Relaxed structures from a DFT study of SiMe4 adsorbed on TiN(111), with a full layer of O in the places of the next N, and H on one O in three

They can include metastable forms and reference structures, such as a clean host or a free molecule. Learned potentials proposed many of the starting structures, and made any amorphous part.

A slab (C4H16N36O24SiTi48), relaxed in r2SCAN+rVV10 with the first 48 atoms held:
129
Lattice="10.3475 0 0 -5.1737 8.9612 0 0 0 31" pbc="T T F"
O 1.725 0 5
O 6.898 0 5
O -0.862 1.494 5
O 4.311 1.494 5
O 1.725 2.987 5
O 6.898 2.987 5
O -0.862 4.481 5
O 4.311 4.481 5
O -3.449 5.974 5
O 1.725 5.974 5
O -0.862 7.468 5
O 4.311 7.468 5
Ti 3.449 0 5.95
Ti 8.623 0 5.95
Ti 0.862 1.494 5.95
Ti 6.036 1.494 5.95
Ti -1.725 2.987 5.95
Ti 3.449 2.987 5.95
Ti 0.862 4.481 5.95
Ti 6.036 4.481 5.95
Ti -1.725 5.974 5.95
Ti 3.449 5.974 5.95
Ti -4.311 7.468 5.95
Ti 0.862 7.468 5.95
N 0 0 7.17
N 5.174 0 7.17
N 2.587 1.494 7.17
N 7.761 1.494 7.17
N 0 2.987 7.17
N 5.174 2.987 7.17
N -2.587 4.481 7.17
N 2.587 4.481 7.17
N 0 5.974 7.17
N 5.174 5.974 7.17
N -2.587 7.468 7.17
N 2.587 7.468 7.17
Ti 1.725 0 8.389
Ti 6.898 0 8.389
Ti -0.862 1.494 8.389
Ti 4.311 1.494 8.389
Ti 1.725 2.987 8.389
Ti 6.898 2.987 8.389
Ti -0.862 4.481 8.389
Ti 4.311 4.481 8.389
Ti -3.449 5.974 8.389
Ti 1.725 5.974 8.389
Ti -0.862 7.468 8.389
Ti 4.311 7.468 8.389
N 0.86 1.497 9.615
N 6.034 1.498 9.616
N -1.721 2.988 9.616
N 3.453 2.988 9.615
N 0.86 4.477 9.613
N 6.034 4.477 9.614
N -1.726 5.978 9.616
N 3.447 5.978 9.616
N -4.307 7.468 9.616
N 0.867 7.468 9.616
N -1.726 8.957 9.613
N 3.447 8.958 9.614
Ti 5.174 0 10.838
Ti 2.586 1.493 10.836
Ti 7.759 1.492 10.839
Ti -2.587 4.479 10.838
Ti 2.586 4.48 10.838
Ti 0 5.973 10.839
Ti 5.173 5.974 10.839
Ti -5.174 8.96 10.838
Ti 0.001 2.989 10.857
Ti 5.175 2.99 10.856
Ti -2.585 7.47 10.857
Ti 2.588 7.47 10.857
N -0.859 1.502 12.067
N 4.318 1.502 12.066
N 1.711 2.989 12.067
N 6.885 2.987 12.07
N -0.856 4.47 12.07
N 4.319 4.471 12.068
N -3.445 5.983 12.069
N 1.729 5.982 12.07
N -0.874 7.467 12.068
N 4.299 7.468 12.071
N -3.444 8.949 12.067
N 1.731 8.951 12.071
Ti 3.486 0.07 13.249
Ti 0.904 1.428 13.242
Ti 3.371 2.985 13.242
Ti 8.666 0.072 13.259
Ti 6.077 1.425 13.254
Ti 8.543 2.988 13.252
Ti 0.903 4.551 13.262
Ti 6.077 4.551 13.259
Ti -1.685 5.905 13.252
Ti 3.49 5.903 13.251
Ti 0.78 7.47 13.251
Ti 5.956 7.468 13.254
O 0.001 -0.001 14.273
O 2.586 1.49 14.274
O 7.76 1.49 14.273
O 2.585 4.475 14.273
O 7.758 4.478 14.271
O -0.001 5.972 14.272
O 5.171 5.971 14.272
O -0.005 8.96 14.273
O -0.003 2.984 14.38
O 5.172 2.986 14.38
O -2.588 7.464 14.379
O 2.585 7.465 14.384
H -0.003 2.942 15.344
H 5.136 2.996 15.344
H -2.561 7.48 15.344
H 2.582 7.459 15.347
H 0.775 1.328 16.366
H 3.353 3.123 16.367
H -1.549 8.954 16.372
C 0.826 1.665 17.405
C 3.619 2.912 17.406
C -1.871 8.831 17.41
H 0.49 2.706 17.474
H 4.687 2.681 17.476
H -2.605 8.021 17.477
H 0.12 1.056 17.975
Si 2.581 1.483 18.038
H 3.444 3.828 17.975
H -0.994 8.524 17.984
C 2.579 1.486 19.911
H 2.033 0.626 20.309
H 3.596 1.444 20.309
H 2.106 2.388 20.306

A slab (C4H16N36O24SiTi48), relaxed in r2SCAN+rVV10 with the first 48 atoms held:
129
Lattice="10.3475 0 0 -5.1737 8.9612 0 0 0 31" pbc="T T F"
O 1.725 0 5
O 6.898 0 5
O -0.862 1.494 5
O 4.311 1.494 5
O 1.725 2.987 5
O 6.898 2.987 5
O -0.862 4.481 5
O 4.311 4.481 5
O -3.449 5.974 5
O 1.725 5.974 5
O -0.862 7.468 5
O 4.311 7.468 5
Ti 3.449 0 5.95
Ti 8.623 0 5.95
Ti 0.862 1.494 5.95
Ti 6.036 1.494 5.95
Ti -1.725 2.987 5.95
Ti 3.449 2.987 5.95
Ti 0.862 4.481 5.95
Ti 6.036 4.481 5.95
Ti -1.725 5.974 5.95
Ti 3.449 5.974 5.95
Ti -4.311 7.468 5.95
Ti 0.862 7.468 5.95
N 0 0 7.17
N 5.174 0 7.17
N 2.587 1.494 7.17
N 7.761 1.494 7.17
N 0 2.987 7.17
N 5.174 2.987 7.17
N -2.587 4.481 7.17
N 2.587 4.481 7.17
N 0 5.974 7.17
N 5.174 5.974 7.17
N -2.587 7.468 7.17
N 2.587 7.468 7.17
Ti 1.725 0 8.389
Ti 6.898 0 8.389
Ti -0.862 1.494 8.389
Ti 4.311 1.494 8.389
Ti 1.725 2.987 8.389
Ti 6.898 2.987 8.389
Ti -0.862 4.481 8.389
Ti 4.311 4.481 8.389
Ti -3.449 5.974 8.389
Ti 1.725 5.974 8.389
Ti -0.862 7.468 8.389
Ti 4.311 7.468 8.389
N 0.861 1.498 9.616
N 6.034 1.498 9.616
N -1.72 2.988 9.616
N 3.453 2.988 9.616
N 0.86 4.477 9.614
N 6.034 4.477 9.614
N -1.726 5.978 9.616
N 3.447 5.978 9.616
N -4.307 7.468 9.616
N 0.867 7.468 9.616
N -1.727 8.958 9.614
N 3.447 8.958 9.613
Ti 2.586 1.492 10.839
Ti 7.76 1.493 10.838
Ti 2.587 4.479 10.838
Ti 7.76 4.479 10.839
Ti -0.001 5.973 10.838
Ti 5.173 5.973 10.838
Ti -5.174 8.96 10.838
Ti 0 8.96 10.838
Ti 0.001 2.99 10.857
Ti 5.175 2.989 10.857
Ti -2.586 7.47 10.857
Ti 2.588 7.47 10.856
N -0.858 1.501 12.068
N 4.315 1.502 12.068
N 1.712 2.988 12.07
N 6.886 2.988 12.069
N -0.855 4.47 12.07
N 4.318 4.469 12.07
N -3.444 5.982 12.068
N 1.729 5.982 12.069
N -0.875 7.468 12.07
N 4.299 7.467 12.068
N 1.73 8.95 12.068
N -3.442 8.951 12.069
Ti 6.077 1.426 13.246
Ti 5.957 7.469 13.246
Ti 3.491 0.072 13.259
Ti 8.662 0.068 13.253
Ti 0.903 1.426 13.25
Ti 3.368 2.988 13.252
Ti 8.544 2.988 13.251
Ti 0.903 4.551 13.261
Ti 6.078 4.552 13.259
Ti -1.683 5.905 13.252
Ti 3.49 5.905 13.251
Ti 0.782 7.468 13.251
O 2.585 1.49 14.272
O 7.76 1.489 14.272
O 2.586 4.479 14.272
O 7.759 4.478 14.272
O -0.001 5.972 14.273
O 5.173 5.973 14.27
O -0.001 8.96 14.27
O 5.17 8.957 14.272
O 0 2.989 14.382
O 5.173 2.983 14.385
O -2.59 7.465 14.385
O 2.583 7.462 14.385
H -0.014 2.963 15.347
H 5.172 2.973 15.347
H 2.574 7.444 15.349
H -2.597 7.459 15.348
H -0.711 1.333 16.246
H 6.839 0.291 16.335
H 4.548 7.431 16.378
C -0.741 1.484 17.328
C 6.895 0.103 17.411
C 4.321 7.412 17.448
H -1.237 2.435 17.541
H 1.166 8.147 17.626
H 0.285 1.531 17.699
H 3.715 6.524 17.652
H 6.36 0.924 17.898
Si 8.662 0.027 18.032
H 5.275 7.273 17.966
C 8.661 0.07 19.904
H 9.677 0.026 20.304
H 8.197 0.985 20.279
H 2.932 8.187 20.319

A slab (C4H16N36O24SiTi48), relaxed in r2SCAN+rVV10 with the first 48 atoms held:
129
Lattice="10.3475 0 0 -5.1737 8.9612 0 0 0 31" pbc="T T F"
O 1.725 0 5
O 6.898 0 5
O -0.862 1.494 5
O 4.311 1.494 5
O 1.725 2.987 5
O 6.898 2.987 5
O -0.862 4.481 5
O 4.311 4.481 5
O -3.449 5.974 5
O 1.725 5.974 5
O -0.862 7.468 5
O 4.311 7.468 5
Ti 3.449 0 5.95
Ti 8.623 0 5.95
Ti 0.862 1.494 5.95
Ti 6.036 1.494 5.95
Ti -1.725 2.987 5.95
Ti 3.449 2.987 5.95
Ti 0.862 4.481 5.95
Ti 6.036 4.481 5.95
Ti -1.725 5.974 5.95
Ti 3.449 5.974 5.95
Ti -4.311 7.468 5.95
Ti 0.862 7.468 5.95
N 0 0 7.17
N 5.174 0 7.17
N 2.587 1.494 7.17
N 7.761 1.494 7.17
N 0 2.987 7.17
N 5.174 2.987 7.17
N -2.587 4.481 7.17
N 2.587 4.481 7.17
N 0 5.974 7.17
N 5.174 5.974 7.17
N -2.587 7.468 7.17
N 2.587 7.468 7.17
Ti 1.725 0 8.389
Ti 6.898 0 8.389
Ti -0.862 1.494 8.389
Ti 4.311 1.494 8.389
Ti 1.725 2.987 8.389
Ti 6.898 2.987 8.389
Ti -0.862 4.481 8.389
Ti 4.311 4.481 8.389
Ti -3.449 5.974 8.389
Ti 1.725 5.974 8.389
Ti -0.862 7.468 8.389
Ti 4.311 7.468 8.389
N 0.86 1.498 9.616
N 6.034 1.497 9.616
N -1.721 2.988 9.616
N 3.453 2.987 9.615
N 0.86 4.477 9.613
N 6.034 4.477 9.614
N -1.726 5.978 9.617
N 3.448 5.978 9.616
N -4.307 7.468 9.616
N 0.866 7.468 9.616
N -1.727 8.957 9.614
N 3.447 8.958 9.613
Ti 2.586 1.493 10.837
Ti 7.76 1.493 10.838
Ti -2.587 4.48 10.84
Ti 2.587 4.479 10.837
Ti -0.001 5.973 10.839
Ti 5.174 5.973 10.838
Ti -5.174 8.96 10.839
Ti -0.001 8.96 10.838
Ti 0 2.99 10.857
Ti 5.175 2.989 10.856
Ti -2.586 7.47 10.858
Ti 2.588 7.47 10.857
N -0.858 1.503 12.069
N 4.316 1.501 12.066
N 1.712 2.987 12.068
N 6.886 2.988 12.07
N -0.856 4.47 12.071
N 4.319 4.47 12.067
N -3.445 5.982 12.07
N 1.727 5.983 12.066
N -0.876 7.468 12.071
N 4.299 7.47 12.068
N -3.443 8.95 12.07
N 1.731 8.95 12.069
Ti 0.902 1.425 13.25
Ti 6.076 1.425 13.249
Ti 3.372 2.989 13.245
Ti 3.487 5.908 13.241
Ti 3.489 0.073 13.257
Ti 8.663 0.072 13.26
Ti 8.542 2.989 13.255
Ti 0.902 4.552 13.257
Ti 6.075 4.551 13.26
Ti -1.684 5.904 13.252
Ti 0.781 7.47 13.252
Ti 5.953 7.467 13.252
O 2.586 1.495 14.274
O 7.758 1.491 14.271
O 2.589 4.479 14.271
O 7.757 4.479 14.275
O 0.001 5.971 14.275
O 5.168 5.97 14.278
O -0.004 8.959 14.272
O 5.172 8.959 14.272
O -0.002 2.983 14.38
O 5.171 2.978 14.38
O -2.59 7.466 14.385
O 2.582 7.471 14.373
H 0.035 2.976 15.344
H 5.17 2.957 15.344
H 2.586 7.441 15.339
H -2.594 7.462 15.347
H 1.953 3.125 16.219
H 3.466 6.054 16.363
H 5.155 4.159 16.862
H 1.958 6.478 17.225
C 1.671 3.332 17.253
H 0.716 3.867 17.266
C 2.98 6.107 17.341
H 4.637 2.566 17.485
C 4.698 3.635 17.709
H 1.539 2.379 17.77
H 3.539 6.815 17.957
Si 3 4.375 18.062
H 5.383 3.75 18.551
C 2.696 4.439 19.908
H 1.713 4.861 20.131
H 2.734 3.441 20.351
H 3.444 5.055 20.414

A slab (C4H16N36O24SiTi48), relaxed in rev-vdW-DF2 with the first 48 atoms held:
129
Lattice="10.362 0 0 -5.181 8.9737 0 0 0 31.0434" pbc="T T F"
O 1.727 0 5.007
O 6.908 0 5.007
O -0.863 1.496 5.007
O 4.317 1.496 5.007
O 1.727 2.991 5.007
O 6.908 2.991 5.007
O -0.863 4.487 5.007
O 4.317 4.487 5.007
O -3.454 5.982 5.007
O 1.727 5.982 5.007
O -0.863 7.479 5.007
O 4.317 7.479 5.007
Ti 3.454 0 5.958
Ti 8.635 0 5.958
Ti 0.863 1.496 5.958
Ti 6.045 1.496 5.958
Ti -1.727 2.991 5.958
Ti 3.454 2.991 5.958
Ti 0.863 4.487 5.958
Ti 6.045 4.487 5.958
Ti -1.727 5.982 5.958
Ti 3.454 5.982 5.958
Ti -4.317 7.479 5.958
Ti 0.863 7.479 5.958
N 0 0 7.18
N 5.181 0 7.18
N 2.591 1.496 7.18
N 7.772 1.496 7.18
N 0 2.991 7.18
N 5.181 2.991 7.18
N -2.591 4.487 7.18
N 2.591 4.487 7.18
N 0 5.982 7.18
N 5.181 5.982 7.18
N -2.591 7.479 7.18
N 2.591 7.479 7.18
Ti 1.727 0 8.401
Ti 6.908 0 8.401
Ti -0.863 1.496 8.401
Ti 4.317 1.496 8.401
Ti 1.727 2.991 8.401
Ti 6.908 2.991 8.401
Ti -0.863 4.487 8.401
Ti 4.317 4.487 8.401
Ti -3.454 5.982 8.401
Ti 1.727 5.982 8.401
Ti -0.863 7.479 8.401
Ti 4.317 7.479 8.401
N 0.862 1.5 9.629
N 6.043 1.5 9.629
N -1.722 2.992 9.629
N 3.458 2.992 9.629
N 0.862 4.484 9.627
N 6.042 4.484 9.627
N -1.728 5.987 9.629
N 3.453 5.987 9.629
N -4.313 7.479 9.629
N 0.868 7.479 9.629
N -1.729 8.971 9.627
N 3.452 8.97 9.627
Ti 0 -0.001 10.853
Ti 5.181 -0.001 10.853
Ti 2.59 1.496 10.853
Ti 7.771 1.496 10.853
Ti 0.001 2.993 10.872
Ti 5.182 2.994 10.872
Ti -2.59 4.486 10.851
Ti 2.591 4.487 10.853
Ti 0 5.983 10.853
Ti 5.181 5.982 10.853
Ti -2.589 7.48 10.872
Ti 2.592 7.48 10.872
N -0.858 1.504 12.083
N 4.322 1.504 12.083
N 1.715 2.991 12.084
N 6.896 2.991 12.082
N -0.857 4.477 12.082
N 4.323 4.476 12.084
N -3.449 5.991 12.081
N 1.732 5.992 12.083
N -0.876 7.479 12.084
N 4.304 7.478 12.085
N -3.447 8.963 12.084
N 1.734 8.963 12.085
Ti 3.495 0.07 13.277
Ti 8.676 0.072 13.275
Ti 0.904 1.427 13.27
Ti 6.084 1.427 13.266
Ti 3.374 2.992 13.27
Ti 8.557 2.992 13.264
Ti 0.905 4.556 13.272
Ti 6.085 4.555 13.27
Ti -1.688 5.915 13.264
Ti 3.496 5.913 13.269
Ti 0.783 7.478 13.269
Ti 5.966 7.479 13.266
O 2.589 1.493 14.298
O 7.771 1.496 14.299
O 2.588 4.485 14.298
O 7.77 4.485 14.302
O -0.004 5.978 14.299
O 5.183 5.978 14.299
O -0.001 8.972 14.298
O 5.179 8.97 14.298
O 0.001 2.987 14.404
O 5.178 2.988 14.404
O -2.592 7.478 14.405
O 2.589 7.476 14.41
H 0 3.011 15.379
H 5.199 2.968 15.379
H -2.619 7.46 15.379
H 2.587 7.471 15.382
H 7.015 2.825 16.402
H -0.782 4.661 16.4
H 6.702 5.966 16.406
C 6.77 3.016 17.459
C -0.824 4.354 17.457
C -3.367 6.083 17.461
H 5.687 3.202 17.562
H -0.443 3.324 17.561
H -2.663 6.927 17.562
H 6.999 2.094 18.016
H -0.14 5.014 18.013
H 6.085 6.346 18.023
Si 7.768 4.484 18.092
C 7.771 4.482 19.974
H 8.261 3.579 20.371
H 6.746 4.509 20.375
H -2.053 5.356 20.373

A slab (C4H16N36O24SiTi48), relaxed in vdW-DF2 with the first 48 atoms held:
129
Lattice="10.6041 0 0 -5.3021 9.1834 0 0 0 31.7688" pbc="T T F"
O 1.768 0 5.124
O 7.069 0 5.124
O -0.883 1.531 5.124
O 4.418 1.531 5.124
O 1.768 3.061 5.124
O 7.069 3.061 5.124
O -0.883 4.592 5.124
O 4.418 4.592 5.124
O -3.535 6.122 5.124
O 1.768 6.122 5.124
O -0.883 7.653 5.124
O 4.418 7.653 5.124
Ti 3.534 0 6.098
Ti 8.837 0 6.098
Ti 0.883 1.531 6.098
Ti 6.186 1.531 6.098
Ti -1.768 3.061 6.098
Ti 3.534 3.061 6.098
Ti 0.883 4.592 6.098
Ti 6.186 4.592 6.098
Ti -1.768 6.122 6.098
Ti 3.534 6.122 6.098
Ti -4.418 7.653 6.098
Ti 0.883 7.653 6.098
N 0 0 7.348
N 5.302 0 7.348
N 2.651 1.531 7.348
N 7.953 1.531 7.348
N 0 3.061 7.348
N 5.302 3.061 7.348
N -2.651 4.592 7.348
N 2.651 4.592 7.348
N 0 6.122 7.348
N 5.302 6.122 7.348
N -2.651 7.653 7.348
N 2.651 7.653 7.348
Ti 1.768 0 8.597
Ti 7.069 0 8.597
Ti -0.883 1.531 8.597
Ti 4.418 1.531 8.597
Ti 1.768 3.061 8.597
Ti 7.069 3.061 8.597
Ti -0.883 4.592 8.597
Ti 4.418 4.592 8.597
Ti -3.535 6.122 8.597
Ti 1.768 6.122 8.597
Ti -0.883 7.653 8.597
Ti 4.418 7.653 8.597
N 0.882 1.535 9.852
N 6.183 1.535 9.852
N -1.763 3.062 9.852
N 3.539 3.062 9.852
N 0.881 4.588 9.851
N 6.183 4.588 9.85
N -1.769 6.127 9.852
N 3.533 6.127 9.853
N -4.414 7.654 9.852
N 0.889 7.654 9.853
N -1.77 9.179 9.851
N 3.532 9.179 9.851
Ti 2.65 1.53 11.097
Ti 7.952 1.53 11.098
Ti 0.001 3.064 11.131
Ti 5.303 3.064 11.131
Ti -2.651 4.591 11.097
Ti 2.651 4.591 11.098
Ti -0.001 6.122 11.098
Ti 5.301 6.122 11.097
Ti -2.65 7.656 11.131
Ti 2.652 7.656 11.132
Ti 0 9.182 11.098
Ti 5.301 9.182 11.098
N -0.88 1.537 12.364
N 4.421 1.537 12.364
N 1.756 3.061 12.366
N 7.059 3.061 12.364
N -0.878 4.583 12.365
N 4.423 4.582 12.365
N -3.532 6.129 12.363
N 1.771 6.13 12.366
N -0.895 7.654 12.366
N 4.407 7.653 12.367
N -3.529 9.175 12.366
N 1.773 9.174 12.367
Ti 3.582 0.082 13.589
Ti 8.883 0.084 13.589
Ti 0.93 1.451 13.582
Ti 6.232 1.452 13.578
Ti 3.442 3.063 13.581
Ti 8.746 3.063 13.576
Ti 0.931 4.673 13.586
Ti 6.232 4.672 13.583
Ti -1.722 6.044 13.576
Ti 3.583 6.042 13.581
Ti 0.789 7.653 13.581
Ti 6.093 7.655 13.579
O 2.65 1.528 14.607
O 7.952 1.531 14.609
O 2.648 4.59 14.607
O 7.95 4.59 14.61
O -0.004 6.118 14.609
O 5.303 6.118 14.608
O -0.002 9.182 14.608
O 5.3 9.181 14.608
O 0.001 3.057 14.719
O 5.296 3.058 14.717
O -2.652 7.654 14.719
O 2.649 7.651 14.724
H 5.303 3.04 15.689
H 0.002 3.068 15.691
H -2.672 7.646 15.691
H 2.647 7.646 15.694
H 7.122 2.891 16.814
H -0.889 4.71 16.805
H 6.849 6.09 16.796
C 6.881 3.09 17.861
C -0.935 4.441 17.863
C -3.499 6.185 17.854
H 5.804 3.271 17.956
H -0.548 3.424 17.993
H -2.813 7.031 17.983
H 7.109 2.18 18.424
H -0.264 5.118 18.401
H 6.183 6.429 18.39
Si 7.883 4.575 18.494
C 7.878 4.581 20.39
H 8.36 3.684 20.792
H 6.858 4.612 20.785
H -2.192 5.449 20.786
